Relaxed point defects in ZnLu2Se4 (Fd-3m)

Each is one defect in a periodic cell, named by the atoms that it adds and removes. Nearby atoms may have rearranged, and its site needn't be the most stable one. Unless it was free, the lattice is the bulk crystal's, which may come from another functional.

One Se vacancy (Lu20Se39Zn10), relaxed in r2SCAN:
69
Lattice="-11.2829 0 0 5.6414 11.2829 5.6414 -5.6414 5.6414 -11.2829" pbc="T T T"
Se -14.066 5.654 -11.263
Se -8.519 5.656 -11.272
Zn -14.243 7.75 -9.175
Lu -8.42 5.597 -8.479
Se -11.281 5.693 -8.489
Se -8.453 8.424 -8.5
Lu -11.147 8.458 -8.473
Se -11.349 11.221 -8.455
Se -5.702 5.582 -8.426
Zn -12.688 4.208 -7.059
Zn -7.055 9.894 -7.035
Se -8.471 5.599 -5.683
Lu -5.677 5.609 -5.712
Se -2.863 5.691 -5.661
Se -5.585 8.425 -5.663
Se -11.352 8.483 -5.714
Se -2.817 11.203 -5.727
Lu -11.296 11.285 -5.651
Se -5.681 14.103 -5.688
Se -8.51 11.328 -5.632
Se -11.276 14.06 -5.626
Lu -8.476 14.169 -5.624
Lu -2.823 8.445 -5.526
Zn -9.911 7.004 -4.26
Zn -4.274 12.668 -4.244
Se -8.509 2.794 -2.858
Se -5.647 5.65 -2.885
Se -0.004 11.306 -2.868
Lu -11.308 2.82 -2.78
Se -2.834 2.828 -2.826
Se -11.352 5.619 -2.822
Lu -2.863 5.602 -2.84
Lu -5.691 8.433 -2.847
Se -2.876 8.422 -2.832
Se -8.473 8.471 -2.834
Se -5.695 11.223 -2.808
Lu -8.491 11.28 -2.838
Se -8.507 14.061 -2.839
Se -2.836 14.09 -2.813
Lu -0.03 14.14 -2.818
Zn -7.054 4.213 -1.432
Zn -1.412 9.898 -1.386
Se -0.06 2.864 -0.053
Se -5.708 8.471 -0.058
Se -5.639 2.789 0.049
Lu -2.776 2.806 -0.036
Se -8.507 5.625 0.042
Se -2.837 5.614 -0.046
Lu -0.039 5.577 -0.029
Lu -8.506 8.445 -0.045
Se -0.006 8.403 0.01
Se -8.459 11.225 -0.045
Lu -5.66 11.27 -0.005
Se -5.642 14.059 0.033
Lu -2.851 14.08 -0.006
Se -0.055 14.099 -0.028
Se -2.871 11.289 0.056
Zn -4.252 7.057 1.375
Zn 1.374 12.664 1.388
Se 0.057 5.626 2.782
Lu 2.82 5.765 2.797
Lu -0.053 8.444 2.799
Se 2.772 8.456 2.77
Se -0.039 11.226 2.834
Se -5.63 11.299 2.78
Se -2.833 8.477 2.854
Lu -2.836 11.292 2.889
Zn 4.244 9.902 4.254
Lu -0.031 11.262 5.628
